Crystal record: Ni4Al2Si5Ge (P1)

Ni4Al2Si5Ge was modelled from Ni2AlGe3 (C2221; itself a constructed crystal) by replacing 83.3% of the Ge by Si in an ordered pattern.

The geometry is from r2SCAN (our DFT code, 500 eV cutoff). Values from the hybrid HSE06 (our DFT code) and PBEsol (our DFT code) follow a separate relaxation.

Computing times, on virtual CPUs of a shared Intel Xeon server
Method | k-points | One run
r2SCAN (our DFT code) | 6×6×5 | 3.9 min on 1 CPU
r2SCAN (GPAW) | 6×6×5 | not given
PBEsol (our DFT code) | 6×6×5 | 2.2 min on 1 CPU
r2SCAN (our DFT code, second run) | 6×6×5 | 2.3 min on 1 CPU
HSEsol+SOC (our DFT code) | 6×6×5 | 17 min on 16 CPUs
HSE06 (our DFT code) | 6×6×5 | 3.7 min on 4 CPUs
One run is the wall time to compute the 12-atom cell from scratch, at fixed geometry with those k-points, plus any analysis of its bands, orbitals and charges, which differs between methods.

The properties listed below are for a state with no moment on Ni. HSE06 tends to make a metal's bands too wide and its moments too large, so a GGA is often nearer to measurement. The density of states is a broadened average over interpolated bands, and can be 20% or more from the value at the Fermi level itself.

The crystal is triclinic, P1 (No. 1), with a = 5.499 Å, b = 5.506 Å, c = 5.886 Å, α = 89.8°, β = 62.2°, γ = 89.7°. Its sites are Al (0.750, 0.997, 0.998), (0.256, 0.498, 0.999); Ni (0.871, 0.250, 0.266), (0.134, 0.746, 0.733), (0.638, 1/4, 0.733), (0.367, 0.746, 0.267); Si (0.246, 0.997, 0.003), (0.757, 0.498, 0.001), (0.599, 0.595, 0.498), (0.083, 0.417, 0.502), (0.905, 0.903, 0.498); Ge (0.396, 0.103, 0.500).

Method | Formation energy (eV/atom) | Volume per atom (Å³) | Density of states within 0.4 eV of E_F (states/eV per atom)
r2SCAN | −0.389 | 13.13 | 0.19
HSE06 | −0.430 | 13.06 | 0.16
PBEsol | −0.485 | 13.08 | 0.21

It has no band gap in r2SCAN. It has none in HSEsol+SOC or HSE06 either.

At 0 K, the machine-learned potential SevenNet-l3i5 finds no imaginary vibration at the zone centre. Its r2SCAN energy of mixing from Ni2AlGe3 and Ni2AlSi3 in the C2221 structure is +4 meV/atom.